Relaxed structures from a DFT study of an In dangling bond (backed by two P and one O) near the interface of Al2O3 on In-terminated InP(001)

They can include metastable forms and reference structures, such as a clean host or a free molecule. Learned potentials proposed many of the starting structures, and made any amorphous part.

A reaction's end (Al58H3In56O98P48, charge +1), relaxed in r2SCAN:
263
Lattice="11.8136 0 0 0 11.8136 0 0.3338 0.4991 31.6408" pbc="T T T"
In 6.462 5.709 0.004
In 0.509 0.129 0.073
In 8.99 3.047 0.149
O 7.901 10.855 0.114
In 2.76 3.308 0.22
In 11.511 6.288 0.166
In 6.068 0.039 0.427
In 8.93 9.229 0.905
In 2.941 9.079 1.007
P 4.52 4.758 1.537
P 7.41 1.781 1.697
P 10.288 4.645 1.693
P 1.545 1.717 1.818
P 1.357 7.403 1.843
P 7.314 7.49 1.758
P 10.648 10.786 1.853
P 4.552 10.641 2.036
In 5.896 3.285 3.128
In 8.969 0.315 3.187
In 11.825 3.201 3.177
In 3.072 6.074 3.207
In 8.848 6.098 3.238
In 0.051 9.115 3.298
In 2.977 0.336 3.376
In 5.98 8.993 3.358
P 4.545 1.789 4.728
P 10.369 1.781 4.74
P 1.551 4.625 4.674
P 7.381 4.649 4.727
P 10.363 7.591 4.694
P 7.508 10.578 4.668
P 4.424 7.588 4.775
P 1.553 10.566 4.781
In 6.008 0.238 6.144
In 0.082 6.138 6.131
In 11.846 0.258 6.176
In 3.012 3.195 6.197
In 8.885 3.215 6.208
In 5.949 6.134 6.214
In 8.935 9.098 6.176
In 3.007 9.108 6.254
P 10.406 4.694 7.642
P 1.534 1.716 7.664
P 7.438 1.709 7.682
P 4.475 4.662 7.691
P 1.51 7.611 7.676
P 7.441 7.639 7.658
P 4.517 10.604 7.661
P 10.392 10.576 7.666
In 3.02 0.248 9.13
In 8.924 0.236 9.137
In 5.962 3.19 9.146
In 11.87 3.209 9.111
In 2.996 6.141 9.131
In 8.941 6.172 9.11
In 5.971 9.116 9.128
In 11.853 9.097 9.137
P 4.481 1.724 10.632
P 10.408 1.729 10.597
P 1.509 4.691 10.622
P 7.473 4.688 10.586
P 4.501 7.604 10.586
P 10.397 7.618 10.648
P 1.517 10.587 10.599
P 7.443 10.579 10.622
In 2.985 9.062 12.002
In 5.998 0.273 12.085
In 11.871 0.263 12.081
In 2.99 3.217 12.066
In 8.946 3.217 12.054
In 11.865 6.14 12.132
In 6.005 6.158 12.057
In 8.899 9.09 12.086
P 4.473 10.528 13.436
P 4.539 4.655 13.517
P 10.328 10.628 13.539
P 1.509 1.774 13.572
P 7.478 1.785 13.551
P 10.417 4.625 13.633
P 1.55 7.638 13.589
P 7.452 7.606 13.61
In 11.854 9.189 14.943
In 3.055 12.045 14.863
In 3.107 6.144 14.961
In 5.953 9.172 14.978
In 8.913 0.321 15.067
In 5.95 3.18 15.052
In 8.846 6.009 15.062
In 11.781 3.09 15.174
P 4.722 1.38 16.404
P 1.773 4.513 16.411
P 10.302 7.717 16.392
P 1.433 10.765 16.367
P 7.222 10.821 16.445
P 4.565 7.609 16.5
P 10.415 1.579 16.731
P 7.428 4.564 16.654
H 11.041 7.09 17.415
In 2.875 9.113 17.53
In 8.737 9.245 17.576
In 3.103 2.705 17.652
In 6.34 6.448 17.952
In 8.844 2.955 18.201
In 0.379 0.329 18.285
O 1.402 7.804 18.349
In 6.015 0.31 18.506
In 1.547 5.775 18.494
O 7.287 8.126 18.622
O 1.478 2.026 18.81
O 7.742 1.383 19.163
O 4.389 3.302 19.168
H 9.543 4.058 19.327
O 2.475 10.099 19.337
O 8.512 10.285 19.42
O 4.217 0.657 19.747
O 3.308 5.96 19.716
Al 1.072 8.68 19.849
O 5.512 10.213 19.788
Al 7.044 9.302 19.948
O 11.22 9.301 19.937
O 0.704 4.601 19.982
Al 4.591 4.784 20.024
O 5.999 5.854 19.961
O 11.506 11.755 20.185
Al 1.083 2.891 20.294
Al 3.825 10.804 20.298
Al 10.016 10.687 20.361
Al 4.326 2.194 20.776
O 11.909 7.132 20.793
Al 7.905 1.407 20.98
O 11.349 2.473 21.007
O 6.194 2.161 21.128
O 2.326 8.333 21.104
O 2.565 2.909 21.258
Al 3.07 6.803 21.254
O 9.473 0.472 21.362
Al 0.404 5.565 21.431
O 7.099 8.243 21.404
O 4.71 4.009 21.606
Al 6.178 6.704 21.56
Al 10.873 8.402 21.568
O 8.47 3.059 21.711
O 9.49 9.627 21.692
Al 11.306 0.819 21.86
O 3.126 10.655 21.995
Al 10.201 3.278 22.137
O 7.237 11.922 22.137
Al 6.655 3.65 22.15
O 2.087 5.624 22.169
O 4.532 6.872 22.173
O 4.222 1.157 22.361
O 10.848 4.929 22.366
O 1.189 0.907 22.571
Al 3.018 4.046 22.634
O 6.883 5.42 22.559
O 9.787 7.41 22.633
O 0.306 9.154 22.647
Al 2.128 9.264 22.627
Al 8.386 8.595 22.722
Al 5.893 1.03 22.838
Al 8.889 11.496 23.033
Al 2.799 12.121 23.022
O 10.778 11.494 23.276
O 10.915 2.302 23.441
O 6.421 2.648 23.588
Al 10.168 6.038 23.658
O 1.546 3.719 23.78
O 2.828 8.08 23.788
O 4.099 4.714 23.91
O 8.457 9.987 23.915
Al 0.985 2.033 23.985
Al 3.757 6.532 24.049
O 7.549 7.693 24.039
Al 11.743 10.26 24.012
O 8.736 1.117 24.154
Al 7.145 6.008 24.271
O 1.763 10.337 24.256
O 8.867 5.186 24.45
O 6.075 0.405 24.597
O 2.734 1.227 24.561
O 11.659 6.358 24.584
Al 7.24 1.723 24.83
Al 1.11 5.095 24.893
O 5.274 6.835 24.88
Al 10.214 1.615 25.097
Al 8.112 8.94 25.329
Al 2.357 8.961 25.263
O 12.003 1.404 25.42
Al 4.995 4.477 25.409
O 6.724 4.731 25.424
O 2.549 5.944 25.405
O 10.95 9.553 25.412
O 6.31 9.545 25.607
O 9.397 7.576 25.763
Al 8.458 4.114 25.905
Al 11.315 7.761 25.887
O 10.149 3.303 25.974
Al 3.641 1.353 26.085
Al 5.366 8.147 26.086
Al 6.029 11.217 26.072
O 4.581 2.903 26.151
O 7.757 2.488 26.269
O 1.198 8.3 26.388
O 3.685 8.726 26.372
O 9.672 0.447 26.484
O 0.99 4.257 26.465
O 4.511 11.769 26.757
O 8.545 9.706 26.924
Al 10.218 10.507 26.899
Al 0.703 0.955 27.008
O 4.462 5.278 27.009
Al 2.581 5.055 27.165
O 11.06 6.513 27.196
Al 9.293 6.627 27.249
O 12.021 11.151 27.24
O 2.344 1.412 27.324
Al 11.354 3.57 27.252
O 6.543 7.424 27.252
O 8.614 5.029 27.446
O 6.888 12.071 27.409
Al 8.38 1.268 27.601
Al 2.559 8.059 27.758
Al 4.782 3.605 27.915
O 11.492 1.974 28.051
O 1.892 6.398 28.118
Al 5.533 6.293 28.269
Al 7.63 8.836 28.281
O 3.039 3.761 28.383
O 10.778 9.406 28.423
O 4.13 7.51 28.531
Al 5.35 12.125 28.548
O 4.854 2.034 28.641
O 6.133 4.593 28.648
Al 12.05 6.112 28.564
O 6.054 9.66 28.625
O 8.819 7.455 28.675
O 8.553 2.656 28.774
O 11.633 4.41 28.83
Al 0.379 10.345 28.777
Al 7.865 4.234 28.917
O 1.968 9.495 28.858
Al 3.034 1.886 28.957
O 9.191 12.096 29.029
O 3.653 11.914 29.35
Al 10.63 1.207 29.43
Al 5.141 8.526 29.571
Al 9.994 8.382 29.691
O 11.447 7.096 29.81
O 8.448 9.521 29.789
O 6.101 7.07 29.925
O 11.773 11.695 29.899
Al 2.989 10.47 29.98
Al 8.029 11.193 30.005
O 6.426 11.998 30.022
O 1.715 2.135 30.157
Al 0.548 3.481 30.184
O 8.116 4.827 30.614
O 10.896 2.467 30.736
O 4.14 9.338 30.716
H 4.28 2.991 30.869
O 1.27 4.734 31.192
O 10.378 8.441 31.439
O 2.09 10.813 31.442

A reaction's end (Al58H3In56O98P48, charge +1), relaxed in r2SCAN:
263
Lattice="11.8136 0 0 0 11.8136 0 0.3338 0.4991 31.6408" pbc="T T T"
In 6.443 5.721 0
In 0.494 0.139 0.073
O 7.896 10.868 0.11
In 8.975 3.064 0.154
In 2.747 3.319 0.223
In 11.5 6.3 0.166
In 6.061 0.046 0.43
In 8.918 9.238 0.909
In 2.921 9.089 0.997
P 4.513 4.758 1.539
P 7.405 1.784 1.701
P 10.282 4.651 1.695
P 1.538 1.718 1.816
P 1.35 7.406 1.843
P 7.306 7.492 1.757
P 10.642 10.786 1.858
P 4.542 10.638 2.03
In 5.889 3.282 3.137
In 8.961 0.313 3.196
In 11.815 3.198 3.182
In 3.062 6.072 3.211
In 8.839 6.097 3.245
In 0.041 9.111 3.307
In 2.969 0.332 3.379
In 5.968 8.99 3.361
P 4.54 1.778 4.734
P 10.367 1.773 4.747
P 1.548 4.616 4.677
P 7.379 4.641 4.733
P 10.358 7.581 4.705
P 7.502 10.568 4.671
P 4.42 7.579 4.78
P 1.55 10.556 4.786
In 0.077 6.121 6.145
In 6.003 0.223 6.154
In 11.841 0.244 6.186
In 3.005 3.182 6.206
In 8.881 3.203 6.22
In 5.945 6.122 6.224
In 8.926 9.087 6.189
In 2.999 9.093 6.264
P 1.532 1.695 7.674
P 7.439 1.689 7.69
P 4.473 4.644 7.697
P 10.409 4.67 7.658
P 1.509 7.59 7.687
P 7.438 7.62 7.671
P 4.517 10.582 7.67
P 10.39 10.56 7.677
In 3.015 0.221 9.141
In 11.865 3.175 9.136
In 2.997 6.118 9.148
In 8.945 6.154 9.124
In 5.963 9.09 9.148
In 8.922 0.217 9.157
In 5.958 3.167 9.154
In 11.845 9.07 9.152
P 4.481 1.696 10.639
P 10.41 1.692 10.631
P 1.516 4.657 10.634
P 7.476 4.659 10.588
P 4.496 7.577 10.612
P 1.521 10.551 10.609
P 7.442 10.551 10.635
P 10.397 7.593 10.668
In 2.967 9.023 12.038
In 5.988 0.237 12.097
In 11.873 0.2 12.11
In 2.985 3.172 12.084
In 8.946 3.203 12.074
In 6.025 6.132 12.068
In 11.877 6.107 12.147
In 8.892 9.065 12.114
P 4.551 4.624 13.519
P 4.466 10.497 13.457
P 1.5 1.731 13.589
P 7.489 1.737 13.555
P 10.397 4.628 13.643
P 1.519 7.618 13.629
P 7.455 7.569 13.635
P 10.358 10.547 13.582
In 3.105 6.118 14.944
In 3.011 11.974 14.89
In 5.959 3.139 15.034
In 5.974 9.154 14.988
In 8.956 0.278 15.06
In 9.006 6.154 15.145
In 11.679 8.967 15.097
In 11.727 3.051 15.154
P 4.736 1.319 16.384
P 1.807 4.413 16.357
P 1.369 10.665 16.356
P 4.565 7.58 16.505
P 7.323 10.721 16.47
P 7.451 4.59 16.632
P 10.555 1.437 16.756
P 10.523 7.42 16.753
In 3.138 2.658 17.645
In 2.881 9.089 17.55
In 8.877 9.098 17.565
In 8.645 2.636 17.757
In 6.34 6.449 17.955
In 1.523 5.718 18.381
O 1.433 7.767 18.391
In 6.033 12.029 18.435
O 7.316 8.101 18.622
In 0.993 11.728 18.651
O 1.557 1.923 18.853
O 7.717 1.373 19.127
O 4.396 3.327 19.152
O 2.647 10.369 19.224
O 8.556 10.265 19.389
H 9.433 5.704 19.452
O 3.274 5.965 19.682
O 4.326 0.704 19.755
O 5.576 10.218 19.8
O 0.692 4.588 19.94
Al 0.822 8.353 19.896
Al 7.104 9.296 19.919
Al 4.568 4.811 20.005
H 9.04 5.342 19.973
O 5.983 5.869 19.959
O 11.142 9.245 19.958
Al 1.097 2.871 20.266
Al 3.95 10.874 20.329
O 11.59 11.67 20.303
Al 10.014 10.704 20.359
Al 4.364 2.235 20.76
Al 7.918 1.437 20.946
O 11.79 7.078 20.857
O 11.357 2.475 20.986
O 2.242 8.364 21.007
O 6.221 2.206 21.119
O 2.57 2.93 21.248
Al 3.046 6.84 21.201
O 9.489 0.499 21.322
Al 0.399 5.505 21.425
O 7.096 8.261 21.402
Al 6.159 6.731 21.543
O 8.498 3.106 21.633
O 4.709 4.034 21.59
Al 10.787 8.428 21.638
O 9.45 9.685 21.732
Al 11.324 0.823 21.877
O 3.151 10.662 21.977
Al 10.213 3.269 22.127
Al 6.659 3.688 22.131
O 2.077 5.649 22.13
O 4.503 6.917 22.129
O 7.251 11.954 22.112
O 4.239 1.169 22.346
O 10.834 4.923 22.371
O 1.208 0.924 22.573
Al 3.016 4.071 22.612
O 6.87 5.455 22.55
Al 2.095 9.291 22.566
O 9.722 7.428 22.662
Al 8.326 8.629 22.746
O 0.272 9.152 22.654
Al 5.913 1.063 22.823
Al 8.889 11.503 23.012
Al 2.817 12.132 23.021
O 10.771 11.512 23.281
O 10.929 2.3 23.424
O 6.45 2.681 23.568
Al 10.149 6.043 23.654
O 2.793 8.099 23.728
O 1.538 3.747 23.759
O 4.088 4.745 23.886
O 8.423 10.019 23.933
Al 1.006 2.05 23.985
Al 3.732 6.559 24.021
Al 11.736 10.281 24.016
O 8.744 1.144 24.125
O 7.508 7.724 24.061
O 1.757 10.363 24.217
Al 7.126 6.032 24.27
O 8.844 5.202 24.442
O 6.083 0.434 24.581
O 2.743 1.254 24.553
O 11.639 6.375 24.571
Al 7.252 1.745 24.814
Al 1.097 5.117 24.882
O 5.243 6.855 24.863
Al 10.217 1.628 25.085
Al 2.342 8.974 25.218
Al 8.091 8.964 25.346
O 12.007 1.426 25.414
Al 4.974 4.52 25.399
O 6.705 4.759 25.423
O 2.534 5.973 25.38
O 10.934 9.575 25.409
O 6.292 9.573 25.612
O 9.381 7.598 25.761
Al 8.446 4.134 25.9
Al 11.298 7.782 25.879
O 10.145 3.325 25.954
Al 3.636 1.385 26.085
O 4.565 2.941 26.136
Al 5.35 8.168 26.074
Al 6.021 11.25 26.06
O 7.752 2.508 26.257
O 3.666 8.749 26.33
O 1.185 8.323 26.353
O 9.662 0.468 26.468
O 0.983 4.279 26.451
O 4.505 11.798 26.745
O 8.535 9.73 26.93
Al 10.207 10.531 26.898
Al 0.696 0.977 27.008
O 4.443 5.31 27
Al 11.345 3.592 27.241
Al 2.568 5.079 27.158
O 11.05 6.536 27.189
Al 9.282 6.648 27.248
O 6.535 7.445 27.234
O 12.007 11.174 27.235
O 2.336 1.436 27.32
O 8.608 5.047 27.439
O 6.879 12.094 27.401
Al 8.372 1.287 27.593
Al 2.547 8.091 27.729
Al 4.771 3.631 27.903
O 11.476 1.996 28.039
O 1.88 6.431 28.099
Al 5.523 6.318 28.255
Al 7.623 8.858 28.285
O 3.03 3.788 28.375
O 10.772 9.422 28.418
O 4.124 7.548 28.497
Al 5.346 12.15 28.545
O 4.844 2.058 28.624
O 6.125 4.617 28.628
Al 12.041 6.135 28.558
O 6.05 9.68 28.628
O 8.808 7.473 28.675
O 8.543 2.674 28.761
O 11.631 4.432 28.817
O 1.961 9.523 28.835
Al 0.368 10.368 28.773
Al 7.854 4.251 28.912
Al 3.027 1.911 28.956
O 9.184 12.113 29.017
O 3.649 11.936 29.344
Al 10.619 1.231 29.424
Al 5.127 8.545 29.562
Al 9.987 8.4 29.69
O 11.438 7.113 29.807
O 8.445 9.541 29.786
O 6.076 7.082 29.916
O 11.761 11.717 29.892
Al 2.981 10.491 29.968
Al 8.025 11.214 30.003
O 6.423 12.024 30.017
O 1.699 2.153 30.146
Al 0.536 3.5 30.18
O 8.099 4.839 30.61
O 10.88 2.491 30.727
O 4.123 9.352 30.705
H 4.251 3.005 30.851
O 1.261 4.752 31.187
O 10.369 8.455 31.437
O 2.074 10.824 31.427

A reaction's end (Al58H3In56O98P48, charge +1), relaxed in r2SCAN:
263
Lattice="11.8136 0 0 0 11.8136 0 0.3338 0.4991 31.6408" pbc="T T T"
In 6.464 5.717 -0.001
In 0.513 0.135 0.068
In 8.993 3.054 0.148
O 7.904 10.855 0.107
In 2.763 3.317 0.215
In 11.508 6.302 0.167
In 6.074 0.043 0.423
In 8.936 9.238 0.911
In 2.945 9.088 1.004
P 4.521 4.767 1.537
P 7.413 1.786 1.698
P 10.291 4.654 1.693
P 1.548 1.726 1.815
P 1.359 7.414 1.843
P 7.317 7.499 1.758
P 10.652 10.794 1.859
P 4.556 10.65 2.034
In 5.898 3.291 3.13
In 8.971 0.323 3.195
In 11.83 3.211 3.178
In 3.071 6.082 3.211
In 8.852 6.109 3.241
In 0.055 9.123 3.306
In 2.982 0.348 3.376
In 5.984 9.004 3.36
P 4.545 1.8 4.736
P 10.372 1.794 4.742
P 1.55 4.637 4.683
P 7.382 4.661 4.727
P 10.364 7.599 4.707
P 7.508 10.589 4.678
P 4.426 7.601 4.775
P 1.558 10.578 4.783
In 6.008 0.25 6.157
In 11.851 0.271 6.178
In 3.012 3.208 6.209
In 8.888 3.232 6.21
In 0.081 6.146 6.152
In 5.951 6.147 6.216
In 8.935 9.11 6.19
In 3.012 9.122 6.258
P 1.532 1.726 7.675
P 7.441 1.731 7.685
P 4.476 4.682 7.698
P 10.399 4.701 7.664
P 1.518 7.629 7.683
P 7.437 7.649 7.669
P 4.516 10.615 7.676
P 10.398 10.594 7.672
In 3.016 0.261 9.146
In 8.935 0.267 9.139
In 11.864 3.21 9.132
In 3.005 6.165 9.146
In 8.933 6.186 9.132
In 5.969 9.124 9.146
In 11.861 9.116 9.145
In 5.964 3.212 9.151
P 4.482 1.748 10.635
P 10.41 1.731 10.64
P 1.507 4.709 10.616
P 7.456 4.707 10.616
P 4.497 7.626 10.624
P 10.403 7.639 10.647
P 1.512 10.607 10.625
P 7.452 10.609 10.61
In 2.972 9.086 12.043
In 6.003 0.29 12.074
In 11.868 0.256 12.143
In 2.982 3.239 12.061
In 8.948 3.249 12.076
In 5.994 6.176 12.107
In 11.87 6.157 12.133
In 8.924 9.143 12.072
P 4.477 10.576 13.446
P 1.506 1.815 13.585
P 7.489 1.783 13.561
P 4.478 4.685 13.555
P 10.411 4.665 13.642
P 1.518 7.661 13.611
P 7.488 7.668 13.583
P 10.352 10.59 13.618
In 3.065 0.289 14.873
In 5.992 9.22 14.947
In 5.894 3.141 15.001
In 2.994 6.136 15.024
In 8.906 0.305 15.085
In 9.01 6.237 15.065
In 11.765 9.048 15.098
In 11.861 3.217 15.191
P 1.46 10.739 16.315
P 7.27 4.855 16.407
P 4.59 7.631 16.407
P 4.649 1.482 16.466
P 7.282 10.779 16.491
P 1.585 4.713 16.6
P 10.551 1.52 16.673
P 10.511 7.484 16.748
H 8.105 4.09 17.249
In 2.964 9.137 17.445
In 8.823 9.133 17.567
In 3.038 2.933 17.664
In 6.211 6.534 18.002
In 0.518 12.081 18.256
O 1.491 7.963 18.357
In 6.046 0.327 18.483
In 0.518 6.157 18.472
In 9.367 2.553 18.583
O 7.292 8.132 18.624
O 1.496 2.013 18.793
O 7.826 1.308 19.235
O 4.42 3.297 19.163
H 9.41 4.144 19.218
O 2.597 10.195 19.304
O 8.591 10.249 19.382
O 4.286 0.666 19.747
O 3.324 5.964 19.665
Al 1.28 8.983 19.757
O 5.588 10.232 19.816
O 0.638 4.572 19.913
Al 4.554 4.803 20.005
O 6.022 5.821 19.966
Al 7.112 9.303 19.951
O 11.39 9.349 19.995
O 11.472 11.812 20.115
Al 1.066 2.894 20.248
Al 3.931 10.836 20.33
Al 10.063 10.656 20.352
O 11.711 6.943 20.62
Al 4.333 2.207 20.753
O 11.283 2.464 20.935
Al 7.885 1.366 21.043
O 6.196 2.138 21.131
Al 3.036 6.78 21.149
O 2.248 8.316 21.088
O 2.539 2.916 21.232
O 9.471 0.428 21.386
Al 0.386 5.483 21.403
O 7.11 8.223 21.398
Al 10.924 8.325 21.503
O 4.703 3.987 21.589
Al 6.152 6.702 21.553
O 9.527 9.528 21.618
O 8.472 3.035 21.701
Al 11.295 0.815 21.867
O 3.137 10.621 21.985
Al 10.188 3.256 22.149
Al 6.616 3.648 22.136
O 2.053 5.623 22.129
O 4.487 6.876 22.139
O 7.227 11.901 22.181
O 4.207 1.137 22.344
O 10.864 4.874 22.405
O 1.192 0.897 22.54
Al 3.003 4.052 22.601
O 6.857 5.411 22.552
O 9.822 7.363 22.627
Al 2.122 9.227 22.627
Al 8.428 8.544 22.693
O 0.304 9.039 22.675
Al 5.871 1.023 22.851
Al 2.792 12.09 23.01
Al 8.895 11.484 23.055
O 10.792 11.44 23.251
O 10.926 2.237 23.397
O 6.421 2.64 23.579
Al 10.179 6.011 23.669
O 1.546 3.702 23.765
O 2.839 8.076 23.789
O 4.093 4.711 23.877
O 8.496 9.948 23.879
Al 1.008 2.009 23.975
Al 3.764 6.531 23.995
O 7.564 7.672 24.022
Al 11.729 10.192 23.994
O 8.744 1.108 24.16
O 1.752 10.32 24.23
Al 7.147 5.992 24.257
O 8.862 5.159 24.437
O 2.73 1.202 24.549
O 6.067 0.406 24.606
O 11.665 6.337 24.597
Al 7.238 1.719 24.827
Al 1.121 5.079 24.883
O 5.274 6.819 24.855
Al 10.221 1.605 25.105
Al 8.124 8.919 25.306
Al 2.362 8.955 25.258
O 12.007 1.405 25.411
Al 4.978 4.499 25.393
O 6.716 4.723 25.418
O 2.56 5.929 25.388
O 10.95 9.531 25.418
O 6.317 9.537 25.58
O 9.401 7.553 25.753
Al 8.452 4.107 25.9
Al 11.323 7.74 25.885
O 10.154 3.296 25.957
Al 3.643 1.352 26.075
O 4.567 2.915 26.131
Al 5.369 8.137 26.059
Al 6.028 11.204 26.073
O 7.76 2.48 26.265
O 1.205 8.293 26.383
O 3.693 8.722 26.365
O 9.677 0.438 26.482
O 0.995 4.248 26.457
O 4.511 11.766 26.752
O 8.547 9.694 26.903
Al 10.223 10.495 26.894
Al 0.705 0.951 27.002
O 4.462 5.285 27.005
Al 11.358 3.569 27.243
Al 2.581 5.054 27.155
O 11.061 6.508 27.203
Al 9.295 6.62 27.247
O 6.537 7.423 27.238
O 12.026 11.146 27.233
O 2.345 1.412 27.313
O 8.617 5.021 27.44
O 6.891 12.063 27.405
Al 8.381 1.262 27.601
Al 2.563 8.057 27.755
Al 4.784 3.608 27.9
O 11.489 1.971 28.04
O 1.892 6.396 28.112
Al 5.53 6.296 28.264
Al 7.626 8.834 28.264
O 3.042 3.762 28.375
O 10.777 9.408 28.42
O 4.127 7.51 28.536
Al 5.35 12.124 28.542
O 4.857 2.035 28.622
O 6.133 4.596 28.641
Al 12.053 6.109 28.569
O 6.049 9.663 28.606
O 8.816 7.454 28.666
O 8.549 2.653 28.769
O 11.637 4.406 28.823
Al 0.38 10.346 28.774
Al 3.037 1.89 28.946
Al 7.863 4.232 28.914
O 1.971 9.496 28.854
O 9.193 12.096 29.027
O 3.654 11.919 29.344
Al 10.632 1.208 29.425
Al 5.142 8.532 29.564
Al 9.987 8.385 29.684
O 11.443 7.095 29.81
O 8.44 9.521 29.772
O 6.107 7.078 29.917
O 11.775 11.697 29.894
Al 2.991 10.475 29.975
Al 8.029 11.193 30
O 6.426 11.998 30.017
O 1.717 2.137 30.148
Al 0.551 3.482 30.181
O 8.115 4.829 30.61
O 10.897 2.47 30.732
O 4.147 9.348 30.712
H 4.28 3.002 30.859
O 1.272 4.739 31.185
O 10.375 8.452 31.432
O 2.092 10.818 31.437
